Relaxed surfaces of CaV3O6 (P42/nmc)

Miller indices refer to the conventional cell with roughly a = 7.5 Å, c = 7.5 Å. A slab's termination, or an adsorbate's site, needn't be the most stable one. Unless it was free, the lattice is the bulk crystal's, which may come from another functional.

A (110) slab (8 Ca, 48 O and 24 V atoms, net moment 40 μB), relaxed in RPBE with the first 40 atoms held:
80
Lattice="7.6558 0 0 0 10.62 0 0 0 25.02" pbc="T T F"
O 7.329 1.319 6.246
O 4.155 3.991 6.246
O 0.327 6.629 6.246
O 3.501 9.301 6.246
O 1.914 2.655 6.809
O 5.742 7.965 6.809
Ca 5.616 0.036 7.193
Ca 2.04 5.346 7.193
Ca 5.868 5.274 7.193
Ca 1.788 10.584 7.193
V 0.114 2.541 7.378
V 3.714 2.769 7.378
V 7.542 7.851 7.378
V 3.942 8.079 7.378
O 5.742 2.655 7.976
O 1.914 7.965 7.976
O 3.642 0.959 8.065
O 0.186 4.351 8.065
O 4.014 6.269 8.065
O 7.47 9.661 8.065
O 0.652 1.622 8.935
O 3.176 3.688 8.935
O 7.004 6.932 8.935
O 4.48 8.998 8.935
V 0 0 9.937
V 3.828 0 9.937
O 5.742 0.666 9.937
V 1.914 2.655 9.937
V 5.742 2.655 9.937
O 5.742 4.644 9.937
V 0 5.31 9.937
V 3.828 5.31 9.937
O 1.914 5.976 9.937
V 1.914 7.965 9.937
V 5.742 7.965 9.937
O 1.914 9.954 9.937
O 3.161 1.642 10.95
O 0.667 3.668 10.95
O 4.495 6.952 10.95
O 6.989 8.978 10.95
O 0.263 1.016 11.597
O 3.565 4.294 11.597
O 7.393 6.326 11.597
O 4.091 9.604 11.597
O 5.742 2.655 11.946
O 1.914 7.965 11.946
Ca 5.935 0.05 12.53
Ca 5.549 5.26 12.53
Ca 1.721 5.36 12.53
Ca 2.107 10.57 12.53
V 7.639 2.65 12.595
V 3.844 2.66 12.595
V 0.016 7.96 12.595
V 3.812 7.97 12.595
O 1.914 2.655 13.253
O 5.742 7.965 13.253
O 4.054 1.015 13.616
O 7.429 4.295 13.616
O 3.601 6.325 13.616
O 0.227 9.605 13.616
O 6.928 1.579 14.351
O 4.556 3.731 14.351
O 0.728 6.889 14.351
O 3.1 9.041 14.351
V 1.914 2.655 15.106
V 5.742 7.965 15.106
V 3.874 0.19 15.273
V 5.742 2.655 15.296
V 7.609 5.12 15.273
V 3.781 5.5 15.273
V 1.914 7.965 15.296
V 0.046 10.43 15.273
O 1.86 0.809 15.536
O 1.968 4.501 15.536
O 5.796 6.119 15.536
O 5.688 9.811 15.536
O 4.694 1.662 16.259
O 6.79 3.648 16.259
O 2.962 6.972 16.259
O 0.866 8.958 16.259

A (110) slab (8 Ca, 48 O and 24 V atoms, net moment 40 μB), relaxed in RPBE with the first 40 atoms held:
80
Lattice="7.6558 0 0 0 10.62 0 0 0 25.02" pbc="T T F"
O 4.693 1.669 6.258
O 6.79 3.641 6.258
O 2.963 6.979 6.258
O 0.865 8.951 6.258
O 1.86 0.804 6.984
O 1.968 4.506 6.984
O 5.796 6.114 6.984
O 5.688 9.816 6.984
V 3.875 0.191 7.231
V 5.742 2.655 7.229
V 7.609 5.119 7.231
V 3.781 5.501 7.231
V 1.914 7.965 7.229
V 0.047 10.429 7.231
V 1.914 2.655 7.397
V 5.742 7.965 7.397
O 6.931 1.578 8.17
O 4.552 3.732 8.17
O 0.725 6.888 8.17
O 3.103 9.042 8.17
O 4.057 1.012 8.901
O 7.426 4.298 8.901
O 3.598 6.322 8.901
O 0.229 9.608 8.901
O 1.914 2.655 9.262
O 5.742 7.965 9.262
Ca 2.101 0 9.928
Ca 5.929 0 9.928
V 0 2.655 9.928
V 3.828 2.655 9.928
Ca 1.727 5.31 9.928
Ca 5.555 5.31 9.928
V 0 7.965 9.928
V 3.828 7.965 9.928
O 5.742 2.655 10.594
O 1.914 7.965 10.594
O 0.25 1.022 10.95
O 3.578 4.288 10.95
O 7.406 6.332 10.95
O 4.078 9.598 10.95
O 3.216 1.628 11.573
O 0.612 3.682 11.573
O 4.44 6.938 11.573
O 7.044 8.992 11.573
V 1.914 2.655 12.453
V 5.742 7.965 12.453
V 3.859 0.006 12.607
O 5.753 0.634 12.615
V 5.742 2.655 12.582
O 5.73 4.676 12.615
V 3.797 5.316 12.607
V 7.625 5.304 12.607
O 1.902 5.944 12.615
V 1.914 7.965 12.582
O 1.925 9.986 12.615
V 0.031 10.614 12.607
O 0.675 1.656 13.546
O 3.153 3.654 13.546
O 6.981 6.966 13.546
O 4.503 8.964 13.546
O 3.682 0.931 14.513
O 5.742 2.655 14.516
O 0.146 4.379 14.513
O 3.973 6.241 14.513
O 1.914 7.965 14.516
O 7.51 9.689 14.513
V 0.113 2.553 15.102
V 3.714 2.757 15.102
V 7.542 7.863 15.102
V 3.941 8.067 15.102
Ca 5.636 0.006 15.377
Ca 2.02 5.316 15.377
Ca 5.848 5.304 15.377
Ca 1.808 10.614 15.377
O 1.914 2.655 15.687
O 5.742 7.965 15.687
O 7.324 1.366 16.268
O 4.16 3.944 16.268
O 0.332 6.676 16.268
O 3.496 9.254 16.268

A (110) slab with H added as an adsorbate (8 Ca, 1 H, 48 O and 24 V atoms, net moment 39 μB), relaxed in RPBE with the first 40 atoms held:
81
Lattice="7.6558 0 0 0 10.62 0 0 0 25.02" pbc="T T F"
O 4.693 1.669 6.258
O 6.79 3.641 6.258
O 2.963 6.979 6.258
O 0.865 8.951 6.258
O 1.86 0.804 6.984
O 1.968 4.506 6.984
O 5.796 6.114 6.984
O 5.688 9.816 6.984
V 3.875 0.191 7.231
V 5.742 2.655 7.229
V 7.609 5.119 7.231
V 3.781 5.501 7.231
V 1.914 7.965 7.229
V 0.047 10.429 7.231
V 1.914 2.655 7.397
V 5.742 7.965 7.397
O 6.931 1.578 8.17
O 4.552 3.732 8.17
O 0.725 6.888 8.17
O 3.103 9.042 8.17
O 4.057 1.012 8.901
O 7.426 4.298 8.901
O 3.598 6.322 8.901
O 0.229 9.608 8.901
O 1.914 2.655 9.262
O 5.742 7.965 9.262
Ca 2.101 0 9.928
Ca 5.929 0 9.928
V 0 2.655 9.928
V 3.828 2.655 9.928
Ca 1.727 5.31 9.928
Ca 5.555 5.31 9.928
V 0 7.965 9.928
V 3.828 7.965 9.928
O 5.742 2.655 10.594
O 1.914 7.965 10.594
O 0.25 1.022 10.95
O 3.578 4.288 10.95
O 7.406 6.332 10.95
O 4.078 9.598 10.95
O 7.002 9.014 11.513
O 3.209 1.615 11.579
O 0.617 3.682 11.556
O 4.485 6.948 11.594
V 1.931 2.669 12.439
V 5.764 2.602 12.547
V 5.801 7.954 12.51
O 5.727 0.658 12.564
O 5.751 4.698 12.583
V 3.831 5.3 12.599
V 7.619 5.312 12.596
O 1.931 5.93 12.587
V 1.838 7.892 12.624
O 1.916 9.937 12.61
V 0.035 10.557 12.604
V 3.869 10.584 12.614
O 0.728 1.624 13.535
O 7.088 6.984 13.522
O 3.155 3.617 13.565
O 4.504 8.918 13.574
O 7.377 9.688 14.204
O 0.182 4.281 14.396
O 5.662 2.773 14.457
O 3.952 6.135 14.529
O 1.874 7.953 14.581
O 3.702 0.849 14.675
V 0.238 2.496 15.086
V 3.862 2.659 15.064
V 3.973 7.948 15.104
Ca 5.861 5.168 15.337
Ca 2.074 5.097 15.426
V 7.637 7.741 15.355
Ca 1.754 10.307 15.376
Ca 5.665 10.336 15.571
O 5.768 7.809 15.668
O 1.836 2.682 15.774
O 7.233 1.305 16.121
O 4.121 3.82 16.311
O 0.303 6.357 16.279
O 3.564 9.096 16.314
H 0.268 8.967 16.548

A (110) slab (8 Ca, 48 O and 24 V atoms, net moment 40 μB), relaxed in RPBE with the first 40 atoms held:
80
Lattice="7.6558 0 0 0 10.62 0 0 0 25.02" pbc="T T F"
O 4.693 1.669 6.258
O 6.79 3.641 6.258
O 2.963 6.979 6.258
O 0.865 8.951 6.258
O 1.86 0.804 6.984
O 1.968 4.506 6.984
O 5.796 6.114 6.984
O 5.688 9.816 6.984
V 3.875 0.191 7.231
V 5.742 2.655 7.229
V 7.609 5.119 7.231
V 3.781 5.501 7.231
V 1.914 7.965 7.229
V 0.047 10.429 7.231
V 1.914 2.655 7.397
V 5.742 7.965 7.397
O 6.931 1.578 8.17
O 4.552 3.732 8.17
O 0.725 6.888 8.17
O 3.103 9.042 8.17
O 4.057 1.012 8.901
O 7.426 4.298 8.901
O 3.598 6.322 8.901
O 0.229 9.608 8.901
O 1.914 2.655 9.262
O 5.742 7.965 9.262
Ca 2.101 0 9.928
Ca 5.929 0 9.928
V 0 2.655 9.928
V 3.828 2.655 9.928
Ca 1.727 5.31 9.928
Ca 5.555 5.31 9.928
V 0 7.965 9.928
V 3.828 7.965 9.928
O 5.742 2.655 10.594
O 1.914 7.965 10.594
O 0.25 1.022 10.95
O 3.578 4.288 10.95
O 7.406 6.332 10.95
O 4.078 9.598 10.95
O 3.226 1.642 11.595
O 0.615 3.685 11.56
O 4.43 6.952 11.595
O 7.04 8.996 11.559
V 1.923 2.678 12.46
V 5.733 7.987 12.46
O 5.763 0.632 12.648
V 5.744 2.607 12.554
O 5.725 4.669 12.602
V 3.804 5.307 12.619
V 7.602 5.286 12.604
O 1.894 5.942 12.646
V 1.914 7.918 12.554
O 1.93 9.978 12.604
V 0.054 10.596 12.604
V 3.852 10.618 12.619
O 0.716 1.631 13.556
O 3.135 3.658 13.594
O 6.941 6.942 13.556
O 4.519 8.967 13.593
O 0.171 4.282 14.422
O 7.484 9.593 14.423
O 5.653 2.737 14.507
O 2 8.043 14.509
O 3.652 0.895 14.589
O 4.004 6.204 14.588
V 0.234 2.492 15.136
V 3.823 2.708 15.094
V 7.421 7.801 15.138
V 3.832 8.018 15.093
Ca 5.85 5.11 15.333
Ca 1.806 10.42 15.332
Ca 2.05 5.167 15.391
Ca 5.605 10.475 15.393
O 1.856 2.69 15.797
O 5.797 8.003 15.797
O 7.283 1.248 16.161
O 0.367 6.554 16.162
O 4.112 3.864 16.336
O 3.539 9.172 16.336

A (110) slab with H added as an adsorbate (8 Ca, 1 H, 48 O and 24 V atoms, net moment 39 μB), relaxed in RPBE with the first 56 atoms held:
81
Lattice="7.6558 0 0 0 10.62 0 0 0 25.02" pbc="T T F"
O 4.693 1.669 6.258
O 6.79 3.641 6.258
O 2.963 6.979 6.258
O 0.865 8.951 6.258
O 1.86 0.804 6.984
O 1.968 4.506 6.984
O 5.796 6.114 6.984
O 5.688 9.816 6.984
V 3.875 0.191 7.231
V 5.742 2.655 7.229
V 7.609 5.119 7.231
V 3.781 5.501 7.231
V 1.914 7.965 7.229
V 0.047 10.429 7.231
V 1.914 2.655 7.397
V 5.742 7.965 7.397
O 6.931 1.578 8.17
O 4.552 3.732 8.17
O 0.725 6.888 8.17
O 3.103 9.042 8.17
O 4.057 1.012 8.901
O 7.426 4.298 8.901
O 3.598 6.322 8.901
O 0.229 9.608 8.901
O 1.914 2.655 9.262
O 5.742 7.965 9.262
Ca 2.101 0 9.928
Ca 5.929 0 9.928
V 0 2.655 9.928
V 3.828 2.655 9.928
Ca 1.727 5.31 9.928
Ca 5.555 5.31 9.928
V 0 7.965 9.928
V 3.828 7.965 9.928
O 5.742 2.655 10.594
O 1.914 7.965 10.594
O 0.25 1.022 10.95
O 3.578 4.288 10.95
O 7.406 6.332 10.95
O 4.078 9.598 10.95
O 3.161 1.642 11.57
O 0.667 3.668 11.57
O 4.495 6.952 11.57
O 6.989 8.978 11.57
V 0 0 12.583
V 3.828 0 12.583
O 5.742 0.666 12.583
V 1.914 2.655 12.583
V 5.742 2.655 12.583
O 5.742 4.644 12.583
V 0 5.31 12.583
V 3.828 5.31 12.583
O 1.914 5.976 12.583
V 1.914 7.965 12.583
V 5.742 7.965 12.583
O 1.914 9.954 12.583
O 0.677 1.609 13.557
O 3.233 3.629 13.574
O 6.956 6.909 13.598
O 4.466 8.952 13.591
O 0.289 4.358 14.179
O 7.426 9.578 14.31
O 3.687 0.864 14.496
O 1.965 8.062 14.516
O 5.801 2.641 14.568
O 3.999 6.2 14.638
V 3.717 2.667 15.128
V 3.793 8.004 15.11
V 7.428 7.805 15.172
V 0.053 2.458 15.334
Ca 1.767 10.492 15.262
Ca 5.942 5.011 15.36
Ca 5.595 10.469 15.379
Ca 2.012 5.076 15.501
O 1.912 2.579 15.674
O 5.817 8.046 15.811
O 7.4 1.049 16.231
O 0.398 6.57 16.174
O 4.135 3.825 16.317
O 3.519 9.184 16.324
H 7.378 3.655 16.539

A (110) slab (8 Ca, 48 O and 24 V atoms, net moment 40 μB), relaxed in RPBE with the first 56 atoms held:
80
Lattice="7.6558 0 0 0 10.62 0 0 0 25.02" pbc="T T F"
O 4.693 1.669 6.258
O 6.79 3.641 6.258
O 2.963 6.979 6.258
O 0.865 8.951 6.258
O 1.86 0.804 6.984
O 1.968 4.506 6.984
O 5.796 6.114 6.984
O 5.688 9.816 6.984
V 3.875 0.191 7.231
V 5.742 2.655 7.229
V 7.609 5.119 7.231
V 3.781 5.501 7.231
V 1.914 7.965 7.229
V 0.047 10.429 7.231
V 1.914 2.655 7.397
V 5.742 7.965 7.397
O 6.931 1.578 8.17
O 4.552 3.732 8.17
O 0.725 6.888 8.17
O 3.103 9.042 8.17
O 4.057 1.012 8.901
O 7.426 4.298 8.901
O 3.598 6.322 8.901
O 0.229 9.608 8.901
O 1.914 2.655 9.262
O 5.742 7.965 9.262
Ca 2.101 0 9.928
Ca 5.929 0 9.928
V 0 2.655 9.928
V 3.828 2.655 9.928
Ca 1.727 5.31 9.928
Ca 5.555 5.31 9.928
V 0 7.965 9.928
V 3.828 7.965 9.928
O 5.742 2.655 10.594
O 1.914 7.965 10.594
O 0.25 1.022 10.95
O 3.578 4.288 10.95
O 7.406 6.332 10.95
O 4.078 9.598 10.95
O 3.161 1.642 11.57
O 0.667 3.668 11.57
O 4.495 6.952 11.57
O 6.989 8.978 11.57
V 0 0 12.583
V 3.828 0 12.583
O 5.742 0.666 12.583
V 1.914 2.655 12.583
V 5.742 2.655 12.583
O 5.742 4.644 12.583
V 0 5.31 12.583
V 3.828 5.31 12.583
O 1.914 5.976 12.583
V 1.914 7.965 12.583
V 5.742 7.965 12.583
O 1.914 9.954 12.583
O 0.694 1.593 13.6
O 3.192 3.663 13.601
O 6.961 6.903 13.601
O 4.464 8.974 13.602
O 0.234 4.265 14.323
O 7.421 9.576 14.323
O 3.62 0.916 14.558
O 5.704 2.692 14.554
O 4.035 6.227 14.557
O 1.952 8.003 14.554
V 3.829 2.717 15.126
V 3.825 8.028 15.125
V 0.233 2.477 15.202
V 7.421 7.787 15.205
Ca 5.894 5.089 15.27
Ca 1.76 10.399 15.272
Ca 2.054 5.198 15.355
Ca 5.601 10.508 15.354
O 1.869 2.744 15.815
O 5.786 8.053 15.816
O 7.348 1.167 16.183
O 0.309 6.479 16.187
O 4.152 3.883 16.34
O 3.503 9.193 16.341

A (110) slab with O added as an adsorbate (8 Ca, 49 O and 24 V atoms, net moment 38 μB), relaxed in RPBE with the first 54 atoms held:
81
Lattice="7.6558 0 0 0 10.62 0 0 0 25.02" pbc="T T F"
O 7.329 1.319 6.246
O 4.155 3.991 6.246
O 0.327 6.629 6.246
O 3.501 9.301 6.246
O 1.914 2.655 6.809
O 5.742 7.965 6.809
Ca 5.616 0.036 7.193
Ca 2.04 5.346 7.193
Ca 5.868 5.274 7.193
Ca 1.788 10.584 7.193
V 0.114 2.541 7.378
V 3.714 2.769 7.378
V 7.542 7.851 7.378
V 3.942 8.079 7.378
O 5.742 2.655 7.976
O 1.914 7.965 7.976
O 3.642 0.959 8.065
O 0.186 4.351 8.065
O 4.014 6.269 8.065
O 7.47 9.661 8.065
O 0.652 1.622 8.935
O 3.176 3.688 8.935
O 7.004 6.932 8.935
O 4.48 8.998 8.935
V 0 0 9.937
V 3.828 0 9.937
O 5.742 0.666 9.937
V 1.914 2.655 9.937
V 5.742 2.655 9.937
O 5.742 4.644 9.937
V 0 5.31 9.937
V 3.828 5.31 9.937
O 1.914 5.976 9.937
V 1.914 7.965 9.937
V 5.742 7.965 9.937
O 1.914 9.954 9.937
O 3.161 1.642 10.95
O 0.667 3.668 10.95
O 4.495 6.952 10.95
O 6.989 8.978 10.95
O 0.25 1.022 11.57
O 3.578 4.288 11.57
O 7.406 6.332 11.57
O 4.078 9.598 11.57
O 5.742 2.655 11.926
O 1.914 7.965 11.926
Ca 2.101 0 12.592
Ca 5.929 0 12.592
V 0 2.655 12.592
V 3.828 2.655 12.592
Ca 1.727 5.31 12.592
Ca 5.555 5.31 12.592
V 0 7.965 12.592
V 3.828 7.965 12.592
O 1.926 2.663 13.251
O 5.64 8.158 13.418
O 3.628 6.261 13.518
O 4.133 1.058 13.739
O 7.581 4.315 13.766
O 0.402 9.592 13.945
O 3.138 8.999 14.14
O 4.73 3.837 14.307
O 7.147 1.724 14.383
O 0.582 6.872 14.381
V 1.162 3.039 15.001
V 1.671 8.231 15.079
V 3.733 5.479 15.218
V 4.671 8.19 15.171
V 7.192 5.509 15.282
V 5.894 2.836 15.353
O 2.28 4.424 15.42
V 3.809 0.707 15.532
O 1.974 1.233 15.65
O 5.557 6.316 15.598
V 0.401 0.137 15.665
O 3.136 7.194 15.888
O 4.768 9.78 15.957
O 7.184 3.829 16.236
O 4.701 2.008 16.394
O 1.216 9.192 16.423
O 7.125 0.58 16.887

A (110) slab (8 Ca, 48 O and 24 V atoms, net moment 40 μB), relaxed in RPBE with the first 54 atoms held:
80
Lattice="7.6558 0 0 0 10.62 0 0 0 25.02" pbc="T T F"
O 7.329 1.319 6.246
O 4.155 3.991 6.246
O 0.327 6.629 6.246
O 3.501 9.301 6.246
O 1.914 2.655 6.809
O 5.742 7.965 6.809
Ca 5.616 0.036 7.193
Ca 2.04 5.346 7.193
Ca 5.868 5.274 7.193
Ca 1.788 10.584 7.193
V 0.114 2.541 7.378
V 3.714 2.769 7.378
V 7.542 7.851 7.378
V 3.942 8.079 7.378
O 5.742 2.655 7.976
O 1.914 7.965 7.976
O 3.642 0.959 8.065
O 0.186 4.351 8.065
O 4.014 6.269 8.065
O 7.47 9.661 8.065
O 0.652 1.622 8.935
O 3.176 3.688 8.935
O 7.004 6.932 8.935
O 4.48 8.998 8.935
V 0 0 9.937
V 3.828 0 9.937
O 5.742 0.666 9.937
V 1.914 2.655 9.937
V 5.742 2.655 9.937
O 5.742 4.644 9.937
V 0 5.31 9.937
V 3.828 5.31 9.937
O 1.914 5.976 9.937
V 1.914 7.965 9.937
V 5.742 7.965 9.937
O 1.914 9.954 9.937
O 3.161 1.642 10.95
O 0.667 3.668 10.95
O 4.495 6.952 10.95
O 6.989 8.978 10.95
O 0.25 1.022 11.57
O 3.578 4.288 11.57
O 7.406 6.332 11.57
O 4.078 9.598 11.57
O 5.742 2.655 11.926
O 1.914 7.965 11.926
Ca 2.101 0 12.592
Ca 5.929 0 12.592
V 0 2.655 12.592
V 3.828 2.655 12.592
Ca 1.727 5.31 12.592
Ca 5.555 5.31 12.592
V 0 7.965 12.592
V 3.828 7.965 12.592
O 1.925 2.649 13.27
O 5.645 8.123 13.405
O 3.619 6.275 13.564
O 4.132 1.042 13.711
O 0.265 9.664 13.709
O 7.578 4.296 13.797
O 3.101 8.952 14.221
O 4.699 3.829 14.313
O 0.643 6.89 14.364
O 7.158 1.677 14.482
V 1.177 3.004 15.031
V 3.753 5.447 15.248
V 4.728 8.156 15.165
V 5.903 2.859 15.333
V 7.25 5.502 15.319
V 1.759 8.064 15.277
V 0.493 10.603 15.313
V 3.852 0.644 15.499
O 2.264 4.413 15.475
O 5.605 6.288 15.583
O 1.986 1.135 15.662
O 4.926 9.756 15.922
O 3.208 7.18 16.071
O 7.179 3.806 16.273
O 4.832 1.91 16.386
O 0.852 9.128 16.386

A (110) slab with Cl added as an adsorbate (8 Ca, 1 Cl, 48 O and 24 V atoms, net moment 39 μB), relaxed in RPBE with the first 56 atoms held:
81
Lattice="7.6558 0 0 0 10.62 0 0 0 25.02" pbc="T T F"
O 4.693 1.669 6.258
O 6.79 3.641 6.258
O 2.963 6.979 6.258
O 0.865 8.951 6.258
O 1.86 0.804 6.984
O 1.968 4.506 6.984
O 5.796 6.114 6.984
O 5.688 9.816 6.984
V 3.875 0.191 7.231
V 5.742 2.655 7.229
V 7.609 5.119 7.231
V 3.781 5.501 7.231
V 1.914 7.965 7.229
V 0.047 10.429 7.231
V 1.914 2.655 7.397
V 5.742 7.965 7.397
O 6.931 1.578 8.17
O 4.552 3.732 8.17
O 0.725 6.888 8.17
O 3.103 9.042 8.17
O 4.057 1.012 8.901
O 7.426 4.298 8.901
O 3.598 6.322 8.901
O 0.229 9.608 8.901
O 1.914 2.655 9.262
O 5.742 7.965 9.262
Ca 2.101 0 9.928
Ca 5.929 0 9.928
V 0 2.655 9.928
V 3.828 2.655 9.928
Ca 1.727 5.31 9.928
Ca 5.555 5.31 9.928
V 0 7.965 9.928
V 3.828 7.965 9.928
O 5.742 2.655 10.594
O 1.914 7.965 10.594
O 0.25 1.022 10.95
O 3.578 4.288 10.95
O 7.406 6.332 10.95
O 4.078 9.598 10.95
O 3.161 1.642 11.57
O 0.667 3.668 11.57
O 4.495 6.952 11.57
O 6.989 8.978 11.57
V 0 0 12.583
V 3.828 0 12.583
O 5.742 0.666 12.583
V 1.914 2.655 12.583
V 5.742 2.655 12.583
O 5.742 4.644 12.583
V 0 5.31 12.583
V 3.828 5.31 12.583
O 1.914 5.976 12.583
V 1.914 7.965 12.583
V 5.742 7.965 12.583
O 1.914 9.954 12.583
O 0.68 1.596 13.6
O 3.159 3.646 13.605
O 7.008 6.928 13.556
O 4.405 8.929 13.553
O 0.213 4.264 14.335
O 7.372 9.646 14.263
O 5.642 2.821 14.476
O 3.939 6.149 14.5
O 1.885 7.987 14.565
O 3.692 0.882 14.671
V 0.201 2.524 15.132
V 3.861 2.682 15.102
V 3.888 7.971 15.088
Ca 5.859 5.196 15.301
V 7.549 7.776 15.288
Ca 2.069 5.117 15.422
Ca 1.763 10.347 15.389
O 5.71 7.829 15.618
Ca 5.668 10.326 15.7
O 1.808 2.672 15.805
O 0.251 6.334 16.134
O 7.089 1.461 16.192
O 4.095 3.858 16.333
O 3.561 9.116 16.314
Cl 0.2 9.182 17.333

A (110) slab with CO added as an adsorbate (1 C, 8 Ca, 49 O and 24 V atoms, net moment 40 μB), relaxed in RPBE with the first 54 atoms held:
82
Lattice="7.6558 0 0 0 10.62 0 0 0 25.02" pbc="T T F"
O 7.329 1.319 6.246
O 4.155 3.991 6.246
O 0.327 6.629 6.246
O 3.501 9.301 6.246
O 1.914 2.655 6.809
O 5.742 7.965 6.809
Ca 5.616 0.036 7.193
Ca 2.04 5.346 7.193
Ca 5.868 5.274 7.193
Ca 1.788 10.584 7.193
V 0.114 2.541 7.378
V 3.714 2.769 7.378
V 7.542 7.851 7.378
V 3.942 8.079 7.378
O 5.742 2.655 7.976
O 1.914 7.965 7.976
O 3.642 0.959 8.065
O 0.186 4.351 8.065
O 4.014 6.269 8.065
O 7.47 9.661 8.065
O 0.652 1.622 8.935
O 3.176 3.688 8.935
O 7.004 6.932 8.935
O 4.48 8.998 8.935
V 0 0 9.937
V 3.828 0 9.937
O 5.742 0.666 9.937
V 1.914 2.655 9.937
V 5.742 2.655 9.937
O 5.742 4.644 9.937
V 0 5.31 9.937
V 3.828 5.31 9.937
O 1.914 5.976 9.937
V 1.914 7.965 9.937
V 5.742 7.965 9.937
O 1.914 9.954 9.937
O 3.161 1.642 10.95
O 0.667 3.668 10.95
O 4.495 6.952 10.95
O 6.989 8.978 10.95
O 0.25 1.022 11.57
O 3.578 4.288 11.57
O 7.406 6.332 11.57
O 4.078 9.598 11.57
O 5.742 2.655 11.926
O 1.914 7.965 11.926
Ca 2.101 0 12.592
Ca 5.929 0 12.592
V 0 2.655 12.592
V 3.828 2.655 12.592
Ca 1.727 5.31 12.592
Ca 5.555 5.31 12.592
V 0 7.965 12.592
V 3.828 7.965 12.592
O 1.879 2.655 13.272
O 5.761 7.89 13.269
O 7.428 4.357 13.597
O 0.264 9.617 13.605
O 4.104 1.049 13.663
O 3.55 6.352 13.654
O 7.08 1.553 14.312
O 4.557 3.763 14.318
O 3.144 9.09 14.366
O 0.515 7.051 14.536
V 1.195 2.671 15.084
V 6.3 7.821 15.059
V 5.722 2.609 15.204
V 7.595 5.155 15.293
V 3.672 5.402 15.256
V 0.088 10.369 15.327
O 1.902 4.47 15.408
V 2.024 8.009 15.385
V 3.682 0.233 15.46
O 1.82 0.976 15.542
O 5.816 6.084 15.58
O 6.03 9.534 15.629
O 7.197 3.401 16.072
O 4.837 1.556 16.263
O 2.947 6.847 16.296
O 1.014 9.065 16.357
C 3.601 10.043 17.412
O 3.665 9.731 18.513

A (110) slab (8 Ca, 48 O and 24 V atoms, net moment 40 μB), relaxed in RPBE with the first 54 atoms held:
80
Lattice="7.6558 0 0 0 10.62 0 0 0 25.02" pbc="T T F"
O 7.329 1.319 6.246
O 4.155 3.991 6.246
O 0.327 6.629 6.246
O 3.501 9.301 6.246
O 1.914 2.655 6.809
O 5.742 7.965 6.809
Ca 5.616 0.036 7.193
Ca 2.04 5.346 7.193
Ca 5.868 5.274 7.193
Ca 1.788 10.584 7.193
V 0.114 2.541 7.378
V 3.714 2.769 7.378
V 7.542 7.851 7.378
V 3.942 8.079 7.378
O 5.742 2.655 7.976
O 1.914 7.965 7.976
O 3.642 0.959 8.065
O 0.186 4.351 8.065
O 4.014 6.269 8.065
O 7.47 9.661 8.065
O 0.652 1.622 8.935
O 3.176 3.688 8.935
O 7.004 6.932 8.935
O 4.48 8.998 8.935
V 0 0 9.937
V 3.828 0 9.937
O 5.742 0.666 9.937
V 1.914 2.655 9.937
V 5.742 2.655 9.937
O 5.742 4.644 9.937
V 0 5.31 9.937
V 3.828 5.31 9.937
O 1.914 5.976 9.937
V 1.914 7.965 9.937
V 5.742 7.965 9.937
O 1.914 9.954 9.937
O 3.161 1.642 10.95
O 0.667 3.668 10.95
O 4.495 6.952 10.95
O 6.989 8.978 10.95
O 0.25 1.022 11.57
O 3.578 4.288 11.57
O 7.406 6.332 11.57
O 4.078 9.598 11.57
O 5.742 2.655 11.926
O 1.914 7.965 11.926
Ca 2.101 0 12.592
Ca 5.929 0 12.592
V 0 2.655 12.592
V 3.828 2.655 12.592
Ca 1.727 5.31 12.592
Ca 5.555 5.31 12.592
V 0 7.965 12.592
V 3.828 7.965 12.592
O 1.889 2.624 13.27
O 5.765 7.9 13.291
O 7.454 4.344 13.625
O 0.274 9.617 13.626
O 4.097 1.026 13.656
O 3.53 6.36 13.682
O 7.049 1.557 14.327
O 4.543 3.711 14.359
O 3.198 9.146 14.432
O 0.518 7.046 14.588
V 1.131 2.716 15.05
V 6.306 7.766 15.081
V 3.574 0.333 15.321
V 5.685 2.55 15.278
V 7.569 5.148 15.334
V 3.673 5.374 15.27
O 1.894 4.462 15.432
V 2.078 7.97 15.395
V 0.144 10.331 15.375
O 1.805 1.016 15.566
O 5.787 6.036 15.588
O 6.17 9.408 15.782
O 7.119 3.41 16.114
O 4.728 1.399 16.284
O 3.006 6.845 16.331
O 1.205 9.112 16.383

A (110) slab with CO added as an adsorbate (1 C, 8 Ca, 49 O and 24 V atoms, net moment 40 μB), relaxed in RPBE with the first 54 atoms held:
82
Lattice="7.6558 0 0 0 10.62 0 0 0 25.02" pbc="T T F"
O 7.329 1.319 6.246
O 4.155 3.991 6.246
O 0.327 6.629 6.246
O 3.501 9.301 6.246
O 1.914 2.655 6.809
O 5.742 7.965 6.809
Ca 5.616 0.036 7.193
Ca 2.04 5.346 7.193
Ca 5.868 5.274 7.193
Ca 1.788 10.584 7.193
V 0.114 2.541 7.378
V 3.714 2.769 7.378
V 7.542 7.851 7.378
V 3.942 8.079 7.378
O 5.742 2.655 7.976
O 1.914 7.965 7.976
O 3.642 0.959 8.065
O 0.186 4.351 8.065
O 4.014 6.269 8.065
O 7.47 9.661 8.065
O 0.652 1.622 8.935
O 3.176 3.688 8.935
O 7.004 6.932 8.935
O 4.48 8.998 8.935
V 0 0 9.937
V 3.828 0 9.937
O 5.742 0.666 9.937
V 1.914 2.655 9.937
V 5.742 2.655 9.937
O 5.742 4.644 9.937
V 0 5.31 9.937
V 3.828 5.31 9.937
O 1.914 5.976 9.937
V 1.914 7.965 9.937
V 5.742 7.965 9.937
O 1.914 9.954 9.937
O 3.161 1.642 10.95
O 0.667 3.668 10.95
O 4.495 6.952 10.95
O 6.989 8.978 10.95
O 0.25 1.022 11.57
O 3.578 4.288 11.57
O 7.406 6.332 11.57
O 4.078 9.598 11.57
O 5.742 2.655 11.926
O 1.914 7.965 11.926
Ca 2.101 0 12.592
Ca 5.929 0 12.592
V 0 2.655 12.592
V 3.828 2.655 12.592
Ca 1.727 5.31 12.592
Ca 5.555 5.31 12.592
V 0 7.965 12.592
V 3.828 7.965 12.592
O 1.918 2.662 13.261
O 5.652 8.101 13.39
O 3.613 6.267 13.555
O 4.125 1.027 13.691
O 0.258 9.661 13.689
O 7.542 4.277 13.83
O 3.109 8.952 14.229
O 4.66 3.794 14.294
O 0.662 6.905 14.341
O 7.152 1.651 14.452
V 1.133 3.031 15.008
V 3.779 5.434 15.224
V 4.75 8.11 15.152
V 5.894 2.84 15.293
V 1.767 8.047 15.281
V 0.492 10.591 15.295
V 3.851 0.584 15.467
O 2.217 4.459 15.464
V 7.404 5.522 15.521
O 5.602 6.224 15.523
O 1.991 1.101 15.618
O 4.964 9.711 15.9
O 3.227 7.16 16.061
O 4.83 1.858 16.33
O 7.145 3.715 16.295
O 0.841 9.135 16.373
C 0.184 6.221 17.414
O 0.404 6.439 18.522
